Relaxed surfaces of Zr2GeN (P63/mmc)

Miller indices refer to the conventional cell with roughly a = 3.3 Å, c = 13.2 Å. A slab's termination, or an adsorbate's site, needn't be the most stable one. Unless it was free, the lattice is the bulk crystal's, which may come from another functional.

A (10-10) slab with Ge2 beyond the crystal's formula (Ge10N8Zr16), relaxed in r2SCAN:
34
Lattice="3.2896 0 0 0 13.5362 0 0 0 27.345" pbc="T T F"
Ge 1.645 10.152 7.176
Zr 0 8.32 8.477
Zr 0 11.984 8.477
Ge 0 3.384 8.795
N 1.645 7.066 9.348
N 1.645 13.238 9.348
Zr 0 0.999 10.174
Zr 0 5.769 10.174
Ge 0 10.152 10.457
Ge 1.645 3.384 10.921
Zr 1.645 8.14 11.409
Zr 1.645 12.164 11.409
N 0 6.847 12.257
N 0 13.457 12.257
Zr 1.645 1.255 13.055
Zr 1.645 5.513 13.055
Ge 1.645 10.152 13.443
Ge 0 3.384 13.902
Zr 0 8.024 14.29
Zr 0 12.281 14.29
N 1.645 0.079 15.088
N 1.645 6.689 15.088
Zr 0 1.372 15.936
Zr 0 5.396 15.936
Ge 0 10.152 16.424
Ge 1.645 3.384 16.888
Zr 1.645 7.767 17.171
Zr 1.645 12.537 17.171
N 0 0.298 17.997
N 0 6.47 17.997
Ge 1.645 10.152 18.55
Zr 1.645 1.552 18.868
Zr 1.645 5.216 18.868
Ge 0 3.384 20.169

A (10-10) slab with N2 beyond the crystal's formula (Ge8N10Zr16), relaxed in r2SCAN:
34
Lattice="3.2896 0 0 0 13.5362 0 0 0 26.3954" pbc="T T F"
N 0 0.248 7.792
N 0 6.521 7.792
Zr 1.645 1.328 8.376
Zr 1.645 5.44 8.376
Ge 1.645 10.152 8.901
Zr 0 7.904 9.297
Zr 0 12.4 9.297
Ge 0 3.384 9.351
N 1.645 0.115 10.269
N 1.645 6.653 10.269
Ge 0 10.152 11.232
Zr 0 1.349 11.342
Zr 0 5.419 11.342
Zr 1.645 7.966 12.194
Zr 1.645 12.339 12.194
Ge 1.645 3.384 12.417
N 0 0 13.198
N 0 6.768 13.198
Ge 1.645 10.152 13.978
Zr 1.645 1.198 14.201
Zr 1.645 5.571 14.201
Zr 0 8.117 15.053
Zr 0 12.187 15.053
Ge 0 3.384 15.163
N 1.645 6.883 16.126
N 1.645 13.421 16.126
Ge 0 10.152 17.045
Zr 0 1.136 17.098
Zr 0 5.632 17.098
Ge 1.645 3.384 17.494
Zr 1.645 8.096 18.019
Zr 1.645 12.209 18.019
N 0 7.016 18.604
N 0 13.289 18.604

A (10-10) slab with GeN3 beyond the crystal's formula (Ge16N18Zr30), relaxed in r2SCAN:
64
Lattice="3.2896 0 0 0 27.0724 0 0 0 29.2442" pbc="T T F"
N 0 27.004 7.823
Zr 1.645 0.943 8.479
Ge 1.645 23.351 8.614
Zr 0 25.535 9.306
Ge 0 3.198 9.405
Zr 0 21.429 9.747
N 1.645 6.711 10.272
N 1.645 26.779 10.316
N 1.645 20.223 10.643
Zr 0 5.597 10.75
N 1.645 14.025 10.67
Zr 0 0.948 11.299
Zr 0 15.048 11.363
Ge 0 23.561 11.379
Ge 0 10.276 11.653
Zr 0 19.096 11.659
Ge 1.645 3.262 11.767
Zr 1.645 8 11.866
Zr 1.645 12.539 12.075
Zr 1.645 25.615 12.341
Ge 1.645 17.033 12.501
Zr 1.645 21.575 12.586
N 0 6.731 12.773
N 0 13.692 13.12
N 0 26.921 13.245
N 0 20.307 13.528
Zr 1.645 5.505 13.785
Ge 1.645 10.18 13.891
Zr 1.645 1.232 14.037
Zr 1.645 14.819 14.298
Zr 1.645 19.053 14.52
Ge 1.645 23.662 14.484
Zr 0 8.019 14.724
Ge 0 3.41 14.76
Zr 0 12.253 14.946
Zr 0 25.841 15.207
Ge 0 16.893 15.354
Zr 0 21.568 15.459
N 1.645 6.765 15.716
N 1.645 0.151 15.999
N 1.645 13.381 16.124
N 1.645 20.341 16.471
Zr 0 5.497 16.659
Ge 0 10.04 16.744
Zr 0 1.457 16.903
Zr 0 14.533 17.169
Zr 0 19.073 17.378
Ge 0 23.81 17.477
Zr 1.645 7.977 17.586
Ge 1.645 16.797 17.591
Ge 1.645 3.512 17.865
Zr 1.645 12.024 17.882
Zr 1.645 26.125 17.945
Zr 1.645 21.476 18.494
N 0 6.849 18.602
N 0 13.047 18.574
N 0 0.293 18.928
N 0 20.361 18.972
Zr 1.645 5.644 19.497
Ge 1.645 23.874 19.839
Zr 1.645 1.537 19.938
Ge 0 3.721 20.63
Zr 0 26.129 20.765
N 1.645 0.068 21.421

A (10-10) slab with GeN3 beyond the crystal's formula (Ge16N18Zr30), relaxed in r2SCAN:
64
Lattice="3.2896 0 0 0 27.0724 0 0 0 26.3954" pbc="T T F"
N 0 20.037 7.736
N 0 0.31 7.791
N 0 6.565 7.861
Zr 1.645 1.386 8.392
Zr 1.645 5.508 8.45
Zr 1.645 18.968 8.384
Ge 1.645 10.139 8.599
Ge 1.645 23.727 8.876
Zr 0 21.452 9.195
Ge 0 16.766 9.277
Zr 0 25.982 9.274
Ge 0 3.428 9.394
Zr 0 7.985 9.359
Zr 0 12.15 9.577
N 1.645 20.255 10.207
N 1.645 0.135 10.265
N 1.645 13.435 10.34
N 1.645 6.702 10.352
Zr 0 14.712 11.159
Ge 0 23.716 11.183
Zr 0 19.043 11.264
Zr 0 1.359 11.354
Zr 0 5.459 11.407
Ge 0 10.091 11.358
Ge 1.645 16.912 12.1
Zr 1.645 21.569 12.113
Zr 1.645 25.879 12.184
Zr 1.645 7.979 12.31
Ge 1.645 3.379 12.433
Zr 1.645 12.252 12.363
N 0 20.317 13.109
N 0 0 13.198
N 0 13.536 13.198
N 0 6.755 13.286
Zr 1.645 14.82 14.033
Ge 1.645 23.693 13.963
Zr 1.645 19.093 14.086
Zr 1.645 1.194 14.211
Zr 1.645 5.504 14.282
Ge 1.645 10.161 14.296
Ge 0 16.982 15.037
Zr 0 21.613 14.989
Zr 0 25.714 15.042
Zr 0 8.03 15.131
Ge 0 3.356 15.213
Zr 0 12.361 15.236
N 1.645 20.37 16.044
N 1.645 13.637 16.055
N 1.645 26.938 16.13
N 1.645 6.817 16.188
Zr 0 14.923 16.818
Zr 0 19.087 17.037
Ge 0 23.645 17.001
Zr 0 1.091 17.121
Ge 0 10.307 17.118
Zr 0 5.62 17.201
Ge 1.645 3.345 17.519
Ge 1.645 16.934 17.796
Zr 1.645 21.564 17.946
Zr 1.645 8.104 18.011
Zr 1.645 25.687 18.004
N 0 20.507 18.535
N 0 26.762 18.605
N 0 7.036 18.66

A (10-10) slab with Ge2N2 beyond the crystal's formula (Ge18N18Zr32), relaxed in r2SCAN:
68
Lattice="6.5791 0 0 0 13.5362 0 0 0 28.2946" pbc="T T F"
Ge 1.645 3.225 7.936
N 4.934 0.318 8.7
N 4.934 6.419 8.671
N 1.645 6.597 8.736
Zr 0.047 5.357 9.144
Zr 3.242 5.357 9.144
Zr 3.302 1.392 9.325
Zr 6.566 1.392 9.325
Ge 3.383 10.138 9.777
Ge 6.485 10.138 9.773
Zr 4.934 7.8 10.198
Zr 1.645 7.906 10.237
Zr 4.934 12.459 10.204
Ge 4.934 3.36 10.33
Zr 1.644 12.333 10.428
Ge 1.644 3.39 10.459
N 3.307 0.092 11.241
N 6.562 0.092 11.242
N 3.291 6.641 11.208
N 6.578 6.641 11.209
Ge 4.935 10.131 12.077
Zr 1.645 1.313 12.238
Zr 4.934 1.334 12.301
Zr 4.934 5.418 12.273
Zr 1.645 5.469 12.272
Ge 1.645 10.153 12.285
Zr 3.296 7.964 13.15
Zr 6.572 7.964 13.151
Zr 3.291 12.326 13.156
Zr 6.577 12.327 13.156
Ge 0.026 3.39 13.37
Ge 3.263 3.39 13.371
N 1.645 0 14.147
N 4.934 0 14.147
N 1.645 6.768 14.147
N 4.934 6.768 14.147
Ge 0.027 10.146 14.923
Ge 3.263 10.146 14.924
Zr 3.291 1.209 15.139
Zr 6.577 1.21 15.139
Zr 3.296 5.573 15.144
Zr 6.573 5.572 15.144
Ge 1.645 3.384 16.009
Zr 1.645 8.067 16.022
Zr 4.934 8.118 16.022
Zr 4.935 12.202 15.994
Zr 1.645 12.223 16.057
Ge 4.934 3.405 16.218
N 3.291 6.895 17.086
N 6.578 6.895 17.086
N 3.307 13.444 17.053
N 6.562 13.444 17.053
Ge 1.645 10.146 17.836
Zr 1.645 1.203 17.867
Ge 4.935 10.176 17.965
Zr 4.935 1.078 18.091
Zr 1.645 5.63 18.057
Zr 4.934 5.736 18.096
Ge 3.384 3.398 18.521
Ge 6.486 3.398 18.518
Zr 3.303 12.144 18.97
Zr 6.566 12.144 18.97
Zr 0.048 8.179 19.151
Zr 3.242 8.179 19.151
N 1.645 6.939 19.558
N 4.935 7.117 19.623
N 4.935 13.218 19.595
Ge 1.645 10.312 20.359

A (10-10) slab with Ge2N4 beyond the crystal's formula (Ge18N20Zr32), relaxed in r2SCAN:
70
Lattice="3.2896 0 0 0 27.0724 0 0 0 28.2946" pbc="T T F"
Ge 0 3.314 7.743
N 1.645 6.832 8.572
N 1.645 26.924 8.707
N 1.645 13.898 8.751
N 1.645 20.065 8.864
Zr 0 5.712 9.016
Zr 0 0.976 9.116
Zr 0 14.965 9.356
Zr 0 18.99 9.435
Ge 0 10.273 9.83
Ge 1.645 3.351 9.916
Ge 0 23.586 9.948
Zr 1.645 8.053 10.199
Zr 1.645 12.495 10.236
Ge 1.645 16.965 10.418
Zr 1.645 21.413 10.402
Zr 1.645 25.757 10.375
N 0 6.745 11.102
N 0 13.718 11.226
N 0 27.054 11.257
N 0 20.19 11.363
Zr 1.645 5.432 12.049
Zr 1.645 1.303 12.163
Ge 1.645 10.215 12.166
Zr 1.645 14.916 12.331
Ge 1.645 23.628 12.339
Zr 1.645 18.971 12.425
Zr 0 7.985 13.039
Ge 0 3.388 13.124
Zr 0 12.369 13.119
Zr 0 25.828 13.245
Zr 0 21.5 13.33
Ge 0 16.925 13.451
N 1.645 6.748 13.964
N 1.645 0 14.147
N 1.645 13.536 14.147
N 1.645 20.325 14.33
Ge 0 10.147 14.844
Zr 0 1.245 15.05
Zr 0 5.573 14.965
Zr 0 14.703 15.176
Ge 0 23.685 15.17
Zr 0 19.088 15.256
Zr 1.645 8.102 15.869
Ge 1.645 3.444 15.956
Zr 1.645 12.156 15.964
Ge 1.645 16.857 16.129
Zr 1.645 25.769 16.132
Zr 1.645 21.64 16.246
N 0 6.882 16.931
N 0 0.018 17.038
N 0 13.355 17.069
N 0 20.328 17.193
Zr 1.645 1.315 17.92
Zr 1.645 5.659 17.893
Ge 1.645 10.107 17.877
Zr 1.645 14.577 18.059
Zr 1.645 19.02 18.096
Ge 0 3.487 18.346
Ge 1.645 23.721 18.378
Ge 0 16.799 18.464
Zr 0 8.083 18.859
Zr 0 12.108 18.938
Zr 0 26.096 19.179
Zr 0 21.36 19.278
N 1.645 7.007 19.431
N 1.645 13.174 19.544
N 1.645 0.148 19.588
N 1.645 20.24 19.722
Ge 0 23.758 20.552

A (10-10) slab with Ge4N2 beyond the crystal's formula (Ge20N18Zr32), relaxed in r2SCAN:
70
Lattice="6.5791 0 0 0 13.5362 0 0 0 28.2946" pbc="T T F"
Ge 1.945 3.338 7.746
Ge 4.734 3.219 7.762
N 1.633 0.106 8.717
N 1.657 6.65 8.711
N 4.966 6.619 8.685
Zr 0.024 5.426 9.021
Zr 3.3 5.46 9.127
Zr 0.041 1.325 9.187
Zr 3.245 1.284 9.251
Ge 3.335 10.148 9.895
Ge 6.545 10.148 9.91
Ge 1.566 3.37 10.311
Ge 5.052 3.384 10.322
Zr 1.649 7.897 10.277
Zr 4.955 7.868 10.255
Zr 1.637 12.374 10.272
Zr 4.936 12.39 10.432
N 0.026 0.104 11.24
N 0.013 6.66 11.223
N 3.294 6.652 11.209
N 3.266 0.08 11.261
Zr 4.938 1.347 12.202
Zr 4.943 5.438 12.25
Ge 4.929 10.155 12.222
Zr 1.649 1.323 12.255
Zr 1.651 5.443 12.256
Ge 1.651 10.139 12.257
Zr 3.297 7.966 13.169
Zr 6.573 7.972 13.171
Zr 3.303 12.326 13.183
Zr 6.564 12.323 13.177
Ge 0.009 3.397 13.324
Ge 3.296 3.391 13.338
N 1.645 0 14.147
N 4.934 0 14.147
N 1.645 6.768 14.147
N 4.934 6.768 14.147
Ge 3.281 10.14 14.97
Ge 6.573 10.145 14.957
Zr 3.305 1.213 15.118
Zr 6.565 1.21 15.111
Zr 3.295 5.565 15.124
Zr 6.571 5.57 15.126
Ge 1.638 3.397 16.038
Zr 1.638 8.094 16.039
Zr 4.926 8.098 16.045
Zr 1.641 12.213 16.039
Ge 4.94 3.381 16.073
Zr 4.931 12.189 16.093
N 0.023 13.456 17.034
N 3.276 6.876 17.071
N 6.575 6.885 17.085
N 3.264 13.432 17.055
Zr 4.933 1.147 17.862
Zr 1.652 1.162 18.023
Zr 1.64 5.64 18.018
Zr 4.914 5.669 18.039
Ge 1.723 10.166 17.984
Ge 4.817 10.152 17.972
Ge 3.324 3.388 18.385
Ge 6.533 3.388 18.4
Zr 0.044 12.253 19.044
Zr 3.248 12.211 19.108
Zr 6.568 8.076 19.168
Zr 3.266 8.11 19.274
N 1.632 6.887 19.583
N 4.903 6.917 19.61
N 1.656 13.43 19.577
Ge 1.344 10.199 20.549
Ge 5.134 10.317 20.532

A (10-10) slab with Ge3N3 beyond the crystal's formula (Ge18N18Zr30), relaxed in r2SCAN:
66
Lattice="3.2896 0 0 0 27.0724 0 0 0 28.2946" pbc="T T F"
Ge 0 3.391 7.796
N 1.645 6.881 8.637
N 1.645 26.986 8.71
N 1.645 20.038 8.806
Zr 0 1.039 9.131
Zr 0 5.786 9.098
Zr 0 18.961 9.432
Ge 0 10.29 9.475
Ge 1.645 3.404 9.968
Ge 0 23.616 10.001
Zr 1.645 8.158 10.242
Ge 1.645 16.79 10.278
Zr 1.645 21.404 10.303
Zr 1.645 25.808 10.362
Zr 1.645 12.256 10.496
N 0 6.815 11.171
N 0 0.007 11.265
N 0 13.517 11.294
N 0 20.224 11.303
Zr 1.645 5.5 12.123
Zr 1.645 14.767 12.148
Zr 1.645 1.319 12.178
Ge 1.645 10.168 12.27
Zr 1.645 19.02 12.34
Ge 1.645 23.643 12.31
Ge 0 3.402 13.143
Zr 0 8.01 13.142
Ge 0 16.911 13.171
Zr 0 21.537 13.245
Zr 0 25.83 13.235
Zr 0 12.292 13.278
N 1.645 0 14.147
N 1.645 6.767 14.061
N 1.645 13.536 14.147
N 1.645 20.305 14.234
Zr 0 5.536 15.05
Zr 0 14.78 15.017
Zr 0 1.243 15.06
Ge 0 10.162 15.124
Zr 0 19.063 15.153
Ge 0 23.67 15.152
Ge 1.645 3.429 15.985
Zr 1.645 8.053 15.954
Ge 1.645 16.904 16.025
Zr 1.645 12.305 16.147
Zr 1.645 25.753 16.116
Zr 1.645 21.573 16.172
N 0 6.848 16.992
N 0 13.555 17.001
N 0 27.065 17.029
N 0 20.257 17.123
Zr 1.645 14.816 17.798
Zr 1.645 1.264 17.932
Zr 1.645 5.669 17.992
Ge 1.645 10.283 18.016
Zr 1.645 18.915 18.053
Ge 0 3.456 18.294
Ge 1.645 23.668 18.326
Ge 0 16.783 18.82
Zr 0 8.112 18.863
Zr 0 21.287 19.197
Zr 0 26.033 19.164
N 1.645 7.034 19.488
N 1.645 0.087 19.585
N 1.645 20.191 19.657
Ge 0 23.681 20.498

A (10-10) slab with Ge8N2 beyond the crystal's formula (Ge22N16Zr28), relaxed in r2SCAN:
66
Lattice="3.2896 0 0 0 27.0724 0 0 0 31.1435" pbc="T T F"
Ge 1.645 1.738 9.315
Ge 0 23.901 9.413
Zr 1.645 26.044 10.336
Ge 0 3.346 10.436
Ge 0 11.546 10.424
Zr 1.645 21.793 10.369
Ge 1.645 16.842 10.734
N 0 20.516 11.168
N 0 26.999 11.441
N 0 13.229 11.477
N 0 6.665 11.624
Zr 1.645 5.503 11.971
Zr 1.645 19.26 12.03
Ge 1.645 10.18 12.122
Zr 1.645 14.442 12.055
Ge 1.645 23.81 12.079
Zr 1.645 1.309 12.179
Ge 0 16.884 12.863
Zr 0 8.041 13.129
Ge 0 3.394 13.211
Zr 0 21.68 13.211
Zr 0 25.792 13.26
Zr 0 12.099 13.355
N 1.645 0.019 14.111
N 1.645 6.811 14.124
N 1.645 13.428 14.144
N 1.645 20.366 14.064
Zr 0 14.787 14.95
Zr 0 19.049 14.919
Zr 0 1.254 15.076
Zr 0 5.575 15.084
Ge 0 23.675 15.159
Ge 0 10.112 15.283
Ge 1.645 16.96 15.86
Ge 1.645 3.397 15.984
Zr 1.645 21.497 16.06
Zr 1.645 25.819 16.067
Zr 1.645 8.023 16.225
Zr 1.645 12.285 16.194
N 0 13.644 16.999
N 0 20.261 17.019
N 0 27.053 17.033
N 0 6.707 17.08
Zr 1.645 14.973 17.789
Zr 1.645 1.281 17.884
Zr 1.645 5.392 17.932
Ge 1.645 23.679 17.933
Zr 1.645 19.032 18.014
Ge 1.645 10.189 18.281
Ge 0 16.893 19.021
Zr 0 25.763 18.964
Ge 0 3.263 19.064
Zr 0 7.812 19.114
Zr 0 12.63 19.089
Zr 0 21.569 19.173
N 1.645 20.407 19.519
N 1.645 0.073 19.702
N 1.645 13.843 19.667
N 1.645 6.556 19.975
Ge 0 10.23 20.41
Ge 1.645 15.526 20.72
Ge 1.645 23.726 20.708
Zr 0 1.028 20.808
Zr 0 5.279 20.775
Ge 1.645 3.171 21.73
Ge 0 25.335 21.828

A (10-10) slab with Ge3N3 beyond the crystal's formula (Ge18N18Zr30), relaxed in r2SCAN:
66
Lattice="3.2896 0 0 0 27.0724 0 0 0 29.2442" pbc="T T F"
N 0 0.235 7.773
Zr 1.645 1.285 8.397
Ge 1.645 23.75 8.432
Ge 0 3.487 9.19
Zr 0 25.885 9.238
Zr 0 21.765 9.433
Ge 0 16.924 9.721
N 1.645 20.499 10.231
N 1.645 0.054 10.278
N 1.645 13.425 10.618
N 1.645 6.615 10.733
Zr 0 14.541 11.044
Zr 0 5.464 11.071
Zr 0 19.251 11.092
Ge 0 23.785 11.201
Zr 0 1.31 11.302
Ge 0 10.072 11.69
Ge 1.645 16.925 11.894
Zr 1.645 21.663 12.245
Zr 1.645 25.843 12.227
Ge 1.645 3.384 12.293
Zr 1.645 7.924 12.287
Zr 1.645 12.221 12.273
N 0 20.35 13.114
N 0 0.017 13.16
N 0 13.502 13.166
N 0 6.757 13.297
Zr 1.645 19.039 13.941
Zr 1.645 14.809 14.064
Ge 1.645 23.719 14.137
Zr 1.645 1.243 14.161
Zr 1.645 5.506 14.218
Ge 1.645 10.113 14.268
Ge 0 16.959 14.976
Zr 0 21.567 15.026
Ge 0 3.354 15.107
Zr 0 25.829 15.084
Zr 0 12.263 15.18
Zr 0 8.034 15.303
N 1.645 20.315 15.947
N 1.645 6.723 16.13
N 1.645 13.571 16.078
N 1.645 27.055 16.084
Zr 0 1.229 17.018
Zr 0 5.409 17
Zr 0 14.851 16.971
Zr 0 19.149 16.957
Ge 0 23.688 16.952
Ge 0 10.147 17.35
Ge 1.645 17 17.554
Zr 1.645 25.763 17.943
Ge 1.645 3.287 18.043
Zr 1.645 7.821 18.152
Zr 1.645 12.532 18.2
Zr 1.645 21.608 18.173
N 0 20.457 18.511
N 0 13.648 18.627
N 0 6.573 19.013
N 0 27.018 18.967
Ge 1.645 10.149 19.524
Zr 1.645 5.308 19.812
Zr 1.645 1.187 20.006
Ge 1.645 23.585 20.054
Ge 0 3.322 20.812
Zr 0 25.787 20.847
N 1.645 26.837 21.471
